Relaxed structures: P63/mmc Ti2AlC(0001) on P63/mcm Hf5Al3N(0001)

7 cells of Ti2AlC(0001) on 1 of Hf5Al3N(0001), with [5-4-10] along [11-20]; the film is strained by −0.5% and −0.5% in the plane and +0.4% along its normal. The learned potential PET-MAD placed the film on the substrate, for up to three pairs of terminations. DFT then relaxed up to 6 Å on each side of the interface, with the rest of the substrate held and the rest of the film rigid, and the same atoms of each slab alone.

The interface (29 Al, 14 C, 25 Hf, 5 N and 28 Ti atoms), relaxed in r2SCAN+rVV10:
101
Lattice="8.0311 0 0 -4.0155 6.9551 0 0 0 40.32" pbc="T T F"
Hf 4.02 2.319 7.002
Hf -0.008 4.636 7.002
N 4.013 6.953 7.418
Hf 0.888 1.531 8.444
Al -1.649 2.857 8.415
Al 2.364 4.09 8.399
Hf -3.126 5.415 8.441
Al -0.712 6.954 8.408
Hf 2.243 6.953 8.438
Hf 4.014 2.318 9.775
Hf 0.005 4.636 9.774
N 4.015 6.952 9.969
Al 1.622 2.808 11.21
Al -2.392 4.143 11.208
Al 0.771 6.954 11.21
Hf 1.822 0 11.257
Hf -0.909 1.574 11.259
Hf 3.108 5.379 11.258
N 0 0 12.639
Hf 4.016 2.318 12.639
Hf 0 4.637 12.639
Al 3.242 0 14.047
Hf 6.222 0 14.047
Hf 0.904 1.567 14.047
Al -1.621 2.807 14.047
Al 2.395 4.148 14.047
Hf -3.111 5.388 14.047
N 4.015 6.952 15.448
Hf 4.016 2.321 15.486
Hf -0.003 4.63 15.486
Hf 1.847 0.006 16.781
Hf -0.922 1.598 16.778
Hf 3.09 5.349 16.781
Al 1.624 2.838 16.893
Al -2.372 4.133 16.896
Al 0.75 6.944 16.884
N 4.017 6.951 18.211
Hf 4.024 2.329 18.389
Hf 0.001 4.648 18.507
Hf 0.889 1.581 19.391
Hf -3.085 5.397 19.397
Hf 2.196 6.941 19.386
Al 3.223 0.035 19.744
Al 6.413 2.777 19.738
Al 2.421 4.161 19.742
Ti 4.027 2.302 21.802
Ti 1.692 0.289 21.988
Ti 6.932 1.286 21.985
Ti 1.12 3.284 21.965
Ti -1.702 4.336 21.958
Ti 3.457 5.327 21.992
Ti 0.613 6.25 21.952
C 5.163 0.98 23.069
C 2.309 1.983 23.068
C -0.576 2.976 23.126
C 4.602 3.953 23.07
C 1.731 4.941 23.128
C -1.124 5.956 23.128
C -4.008 6.942 23.185
Ti 3.451 0.669 24.228
Ti 5.727 2.63 24.225
Ti 2.895 3.617 24.231
Ti 0.593 1.654 24.282
Ti 0.003 4.626 24.271
Ti -2.852 5.603 24.284
Ti 2.284 6.613 24.28
Al 1.723 0.309 26.541
Al 6.886 1.303 26.541
Al 4.017 2.296 26.541
Al 1.149 3.29 26.541
Al -1.719 4.283 26.541
Al 3.444 5.277 26.541
Al 0.575 6.271 26.541
Ti 3.442 0.642 28.794
Ti 0.573 1.635 28.794
Ti 5.736 2.629 28.794
Ti 2.868 3.623 28.794
Ti 0 4.616 28.794
Ti -2.868 5.61 28.794
Ti 2.294 6.603 28.794
C 5.162 0.973 29.945
C 2.294 1.967 29.945
C -0.575 2.96 29.945
C 4.588 3.954 29.945
C 1.72 4.948 29.945
C -1.148 5.941 29.945
C 4.015 6.935 29.945
Ti 1.72 0.311 31.111
Ti 6.883 1.304 31.111
Ti 4.015 2.298 31.111
Ti 1.146 3.292 31.111
Ti -1.722 4.285 31.111
Ti 3.441 5.279 31.111
Ti 0.573 6.272 31.111
Al 3.444 0.648 33.351
Al 0.575 1.642 33.351
Al 5.738 2.635 33.351
Al 2.87 3.629 33.351
Al 0.002 4.623 33.351
Al -2.867 5.616 33.351
Al 2.296 6.61 33.351

The slab of P63/mcm Hf5Al3N(0001) alone (15 Al, 25 Hf and 5 N atoms), relaxed in r2SCAN+rVV10:
45
Lattice="8.0311 0 0 -4.0155 6.9551 0 0 0 25.92" pbc="T T F"
Hf 4.02 2.319 6.575
Hf -0.008 4.636 6.575
N 4.013 6.953 6.991
Hf 0.888 1.531 8.018
Al -1.649 2.857 7.988
Al 2.364 4.09 7.972
Hf -3.126 5.415 8.014
Al -0.712 6.954 7.981
Hf 2.243 6.953 8.012
Hf 4.014 2.318 9.348
Hf 0.005 4.636 9.347
N 4.015 6.952 9.542
Hf 1.822 0 10.83
Hf -0.909 1.574 10.832
Al 1.622 2.808 10.783
Al -2.392 4.143 10.781
Hf 3.108 5.379 10.831
Al 0.771 6.954 10.783
N 0 0 12.213
Hf 4.016 2.318 12.213
Hf 0 4.637 12.213
Al 3.242 0 13.62
Hf 6.222 0 13.62
Hf 0.904 1.567 13.62
Al -1.621 2.807 13.62
Al 2.395 4.148 13.62
Hf -3.111 5.388 13.62
N 0.001 0.003 15.026
Hf 4.01 2.319 15.071
Hf 0.007 4.635 15.071
Hf 1.836 0.005 16.348
Hf 3.096 5.362 16.337
Hf -0.914 1.594 16.35
Al 1.642 2.841 16.503
Al 5.649 4.122 16.469
Al 0.742 6.953 16.48
N 4.015 6.954 17.823
Hf 4.03 2.308 18.064
Hf -0.022 4.628 18.064
Hf 0.919 1.59 18.947
Hf 4.923 5.365 18.945
Hf 2.187 6.946 18.947
Al 2.393 4.147 19.341
Al 6.417 2.785 19.386
Al -0.792 6.95 19.36

The strained slab of P63/mmc Ti2AlC(0001) alone (14 Al, 14 C and 28 Ti atoms), relaxed in r2SCAN+rVV10:
56
Lattice="8.0311 0 0 -4.0155 6.9551 0 0 0 25.6" pbc="T T F"
Ti 1.743 0.336 7.105
Ti 6.906 1.33 7.105
Ti 4.037 2.323 7.105
Ti 1.169 3.317 7.105
Ti -1.699 4.31 7.105
Ti 3.464 5.304 7.105
Ti 0.595 6.298 7.105
C 0.02 0.003 8.233
C 5.183 0.996 8.233
C 2.314 1.99 8.233
C -0.554 2.984 8.233
C 4.609 3.977 8.233
C 1.741 4.971 8.233
C -1.128 5.964 8.233
Ti 3.459 0.665 9.408
Ti 0.591 1.659 9.408
Ti 5.754 2.652 9.408
Ti 2.886 3.646 9.408
Ti 0.018 4.64 9.408
Ti -2.851 5.633 9.408
Ti 2.312 6.627 9.408
Al 1.732 0.326 11.683
Al 6.895 1.319 11.683
Al 4.026 2.313 11.683
Al 1.158 3.307 11.683
Al -1.71 4.3 11.683
Al 3.453 5.294 11.683
Al 0.585 6.287 11.683
Ti 3.451 0.658 13.936
Ti 0.583 1.652 13.936
Ti 5.745 2.646 13.936
Ti 2.877 3.639 13.936
Ti 0.009 4.633 13.936
Ti -2.859 5.626 13.936
Ti 2.304 6.62 13.936
C 5.171 0.99 15.087
C 2.303 1.984 15.087
C -0.565 2.977 15.087
C 4.597 3.971 15.087
C 1.729 4.964 15.087
C -1.139 5.958 15.087
C -4.007 6.952 15.087
Ti 1.729 0.328 16.253
Ti 6.892 1.321 16.253
Ti 4.024 2.315 16.253
Ti 1.156 3.308 16.253
Ti -1.713 4.302 16.253
Ti 3.45 5.296 16.253
Ti 0.582 6.289 16.253
Al 3.453 0.665 18.493
Al 0.584 1.659 18.493
Al 5.747 2.652 18.493
Al 2.879 3.646 18.493
Al 0.011 4.639 18.493
Al -2.857 5.633 18.493
Al 2.305 6.627 18.493

The interface (29 Al, 14 C, 25 Hf, 5 N and 28 Ti atoms), relaxed in r2SCAN+rVV10:
101
Lattice="8.0311 0 0 -4.0155 6.9551 0 0 0 40.32" pbc="T T F"
Al 3.211 0.001 7.271
Al -1.602 2.779 7.284
Al 2.414 4.176 7.289
Hf 6.202 0.002 7.566
Hf 0.917 1.587 7.567
Hf -3.098 5.372 7.567
Hf 4.018 2.315 8.527
Hf 0 4.641 8.528
N -4.015 6.954 8.784
Al 4.757 0.002 10.079
Al 1.638 2.838 10.073
Al -2.377 4.117 10.076
Hf 1.824 0.001 10.21
Hf -0.909 1.579 10.214
Hf 3.105 5.377 10.212
Hf 4.016 2.321 11.534
Hf 0 4.636 11.533
N 0 0.001 11.583
Al 3.242 0 12.977
Hf 6.222 0 12.977
Hf 0.904 1.567 12.977
Al -1.621 2.807 12.977
Al 2.395 4.148 12.977
Hf -3.111 5.388 12.977
N 0 0 14.384
Hf 4.016 2.318 14.384
Hf 0 4.637 14.384
Al 0.821 6.941 15.627
Hf 3.132 5.412 15.71
Hf -0.902 1.567 15.818
Al 1.624 2.84 15.844
Hf -2.205 6.939 15.808
Al 5.616 4.109 15.875
N 0.013 0.004 17.211
Hf 4.06 2.033 17.22
Hf -0.083 4.874 17.214
Al 2.407 4.136 18.116
Hf 6.254 0.012 18.619
Hf 0.972 1.557 18.65
Al 6.378 2.844 18.632
Hf -3.102 5.396 18.657
Al -0.672 6.851 19.151
Hf 3.838 2.56 19.73
Hf 0.365 4.298 19.782
N -0.026 0.054 20.108
Ti -0.619 1.734 21.478
Ti 2.911 5.769 21.514
Ti -2.406 6.811 21.524
Ti 4.536 0.707 21.696
Ti 2.151 2.845 21.73
Ti 5.215 3.796 21.681
Ti -0.084 4.835 21.944
C 6.287 0.441 22.757
C 1.063 1.453 22.783
C 3.968 2.453 22.773
C 4.556 5.448 22.772
C -1.199 3.409 22.879
C 1.702 4.461 22.894
C -0.659 6.493 22.899
Ti -0.052 0.134 23.93
Ti 5.692 2.1 23.943
Ti 2.8 1.162 23.967
Ti 0.506 3.084 24.013
Ti 3.421 4.127 23.954
Ti -1.801 5.135 24.009
Ti 1.144 6.117 24.013
Al 4.543 0.813 26.252
Al -0.62 1.807 26.252
Al 2.248 2.8 26.252
Al 5.116 3.794 26.252
Al -0.047 4.788 26.252
Al 2.822 5.781 26.252
Al -2.341 6.775 26.252
Ti -0.046 0.148 28.505
Ti 2.822 1.142 28.505
Ti 5.69 2.136 28.505
Ti 0.527 3.129 28.505
Ti 3.396 4.123 28.505
Ti -1.767 5.116 28.505
Ti 1.101 6.11 28.505
C 6.264 0.479 29.656
C 1.101 1.472 29.656
C 3.969 2.466 29.656
C -1.194 3.46 29.656
C 1.675 4.453 29.656
C 4.543 5.447 29.656
C -0.62 6.44 29.656
Ti 4.543 0.81 30.822
Ti -0.62 1.804 30.822
Ti 2.248 2.797 30.822
Ti 5.117 3.791 30.822
Ti -0.046 4.784 30.822
Ti 2.822 5.778 30.822
Ti -2.341 6.772 30.822
Al -0.04 0.147 33.062
Al 2.829 1.14 33.062
Al 5.697 2.134 33.062
Al 0.534 3.127 33.062
Al 3.402 4.121 33.062
Al -1.761 5.115 33.062
Al 1.108 6.108 33.062

The slab of P63/mcm Hf5Al3N(0001) alone (15 Al, 25 Hf and 5 N atoms), relaxed in r2SCAN+rVV10:
45
Lattice="8.0311 0 0 -4.0155 6.9551 0 0 0 25.92" pbc="T T F"
Al 3.211 0.001 6.585
Al -1.602 2.779 6.598
Al 2.414 4.176 6.603
Hf 6.202 0.002 6.879
Hf 0.917 1.587 6.881
Hf -3.098 5.372 6.881
Hf 4.018 2.315 7.841
Hf 0 4.641 7.842
N -4.015 6.954 8.098
Al 4.757 0.002 9.393
Al 1.638 2.838 9.387
Al -2.377 4.117 9.389
Hf 1.824 0.001 9.524
Hf -0.909 1.579 9.528
Hf 3.105 5.377 9.525
Hf 4.016 2.321 10.847
Hf 0 4.636 10.847
N 0 0.001 10.897
Al 3.242 0 12.29
Hf 6.222 0 12.29
Hf 0.904 1.567 12.29
Al -1.621 2.807 12.29
Al 2.395 4.148 12.29
Hf -3.111 5.388 12.29
N 0 0 13.698
Hf 4.016 2.318 13.698
Hf 0 4.637 13.698
Al 5.61 4.169 15.026
Hf 3.112 5.402 15.015
Hf 1.816 0.017 15.098
Hf -0.898 1.576 15.086
Al 0.765 6.934 15.137
Al 1.65 2.841 15.217
N 0.012 0.029 16.354
Hf 4.263 2.297 16.656
Hf -0.234 4.645 16.657
Al 2.362 4.114 17.523
Hf 4.838 5.441 17.832
Hf 2.247 6.925 17.81
Hf 0.897 1.61 17.995
Al -0.714 6.954 18.171
Al 6.329 2.893 18.446
N 3.956 6.944 18.898
Hf 3.543 2.55 19.408
Hf 0.445 4.427 19.412

The interface (29 Al, 14 C, 25 Hf, 5 N and 28 Ti atoms), relaxed in r2SCAN+rVV10:
101
Lattice="8.0311 0 0 -4.0155 6.9551 0 0 0 40.32" pbc="T T F"
Hf 4.02 2.319 7.143
Hf -0.008 4.636 7.143
N 4.013 6.953 7.558
Al 2.364 4.09 8.54
Al -0.712 6.954 8.548
Hf 0.888 1.531 8.585
Al -1.649 2.857 8.555
Hf -3.126 5.415 8.581
Hf 2.243 6.953 8.579
Hf 4.014 2.318 9.915
Hf 0.005 4.636 9.915
N 4.015 6.952 10.109
Al -2.392 4.143 11.349
Hf 1.822 0 11.398
Hf -0.909 1.574 11.399
Al 1.622 2.808 11.35
Hf 3.108 5.379 11.398
Al 0.771 6.954 11.351
N 0 0 12.78
Hf 4.016 2.318 12.78
Hf 0 4.637 12.78
Al 3.242 0 14.187
Hf 6.222 0 14.187
Hf 0.904 1.567 14.187
Al -1.621 2.807 14.187
Al 2.395 4.148 14.187
Hf -3.111 5.388 14.187
N 0.004 0.001 15.587
Hf 4.008 2.327 15.607
Hf 0.005 4.624 15.637
Hf 1.842 0.018 16.921
Hf 7.102 1.585 16.913
Hf 3.109 5.351 16.909
Al 1.61 2.854 17.031
Al -2.351 4.14 17.024
Al 0.754 6.914 17.006
N 0.004 0.001 18.342
Hf 4.025 2.307 18.422
Hf 0.006 4.651 18.821
Hf 0.88 1.61 19.504
Hf -3.073 5.387 19.507
Hf 2.182 6.919 19.507
Al 3.228 0.128 19.812
Al 6.314 2.744 19.789
Al 2.505 4.094 19.787
Al 4.021 2.333 21.506
Al -1.58 4.456 21.845
Al 0.659 6.099 21.848
Al 1.604 0.259 21.89
Al 6.987 1.284 21.888
Al 0.966 3.34 21.852
Al 3.406 5.407 21.894
Ti 2.859 3.643 24.049
Ti 3.442 0.66 24.053
Ti 0.573 1.654 24.086
Ti 5.74 2.654 24.05
Ti 0 4.641 24.094
Ti -2.875 5.63 24.086
Ti 2.296 6.633 24.085
C 5.157 1.002 25.209
C 2.299 1.987 25.209
C -0.581 2.978 25.231
C 4.583 3.969 25.206
C 1.726 4.966 25.233
C -1.15 5.969 25.231
C 8.029 0.001 25.252
Ti 1.727 0.337 26.381
Ti 6.875 1.33 26.382
Ti 4.015 2.319 26.36
Ti 1.151 3.31 26.377
Ti -1.726 4.305 26.375
Ti 3.443 5.293 26.379
Ti 0.573 6.301 26.378
Al 3.438 0.669 28.657
Al 0.57 1.663 28.657
Al 5.733 2.656 28.657
Al 2.864 3.65 28.657
Al -0.004 4.644 28.657
Al -2.872 5.637 28.657
Al 2.291 6.631 28.657
Ti 1.716 0.338 30.919
Ti 6.879 1.332 30.919
Ti 4.011 2.325 30.919
Ti 1.143 3.319 30.919
Ti -1.726 4.313 30.919
Ti 3.437 5.306 30.919
Ti 0.569 6.3 30.919
C 8.026 0.007 32.071
C 5.157 1.001 32.071
C 2.289 1.994 32.071
C -0.579 2.988 32.071
C 4.584 3.981 32.071
C 1.716 4.975 32.071
C -1.153 5.969 32.071
Ti 3.436 0.668 33.231
Ti 0.568 1.661 33.231
Ti 5.73 2.655 33.231
Ti 2.862 3.648 33.231
Ti -0.006 4.642 33.231
Ti -2.874 5.636 33.231
Ti 2.288 6.629 33.231

The strained slab of P63/mmc Ti2AlC(0001) alone (14 Al, 14 C and 28 Ti atoms), relaxed in r2SCAN+rVV10:
56
Lattice="8.0311 0 0 -4.0155 6.9551 0 0 0 25.6" pbc="T T F"
Al 1.713 0.323 7.103
Al 6.876 1.316 7.103
Al 4.007 2.31 7.103
Al 1.139 3.303 7.103
Al -1.729 4.297 7.103
Al 3.434 5.291 7.103
Al 0.565 6.284 7.103
Ti 3.441 0.657 9.33
Ti 0.573 1.65 9.33
Ti 5.735 2.644 9.33
Ti 2.867 3.638 9.33
Ti -0.001 4.631 9.33
Ti -2.869 5.625 9.33
Ti 2.294 6.618 9.33
C 5.159 0.99 10.496
C 2.29 1.983 10.496
C -0.578 2.977 10.496
C 4.585 3.97 10.496
C 1.717 4.964 10.496
C -1.152 5.957 10.496
C 4.011 6.951 10.496
Ti 1.715 0.328 11.639
Ti 6.878 1.322 11.639
Ti 4.01 2.316 11.639
Ti 1.142 3.309 11.639
Ti -1.726 4.303 11.639
Ti 3.436 5.296 11.639
Ti 0.568 6.29 11.639
Al 3.435 0.661 13.918
Al 0.567 1.655 13.918
Al 5.73 2.648 13.918
Al 2.862 3.642 13.918
Al -0.007 4.636 13.918
Al -2.875 5.629 13.918
Al 2.288 6.623 13.918
Ti 1.713 0.33 16.18
Ti 6.876 1.324 16.18
Ti 4.008 2.317 16.18
Ti 1.14 3.311 16.18
Ti -1.729 4.305 16.18
Ti 3.434 5.298 16.18
Ti 0.566 6.292 16.18
C 5.155 0.993 17.332
C 2.286 1.986 17.332
C -0.582 2.98 17.332
C 4.581 3.973 17.332
C 1.713 4.967 17.332
C -1.156 5.961 17.332
C 4.007 6.954 17.332
Ti 3.433 0.66 18.492
Ti 0.565 1.653 18.492
Ti 5.728 2.647 18.492
Ti 2.859 3.64 18.492
Ti -0.009 4.634 18.492
Ti -2.877 5.628 18.492
Ti 2.286 6.621 18.492
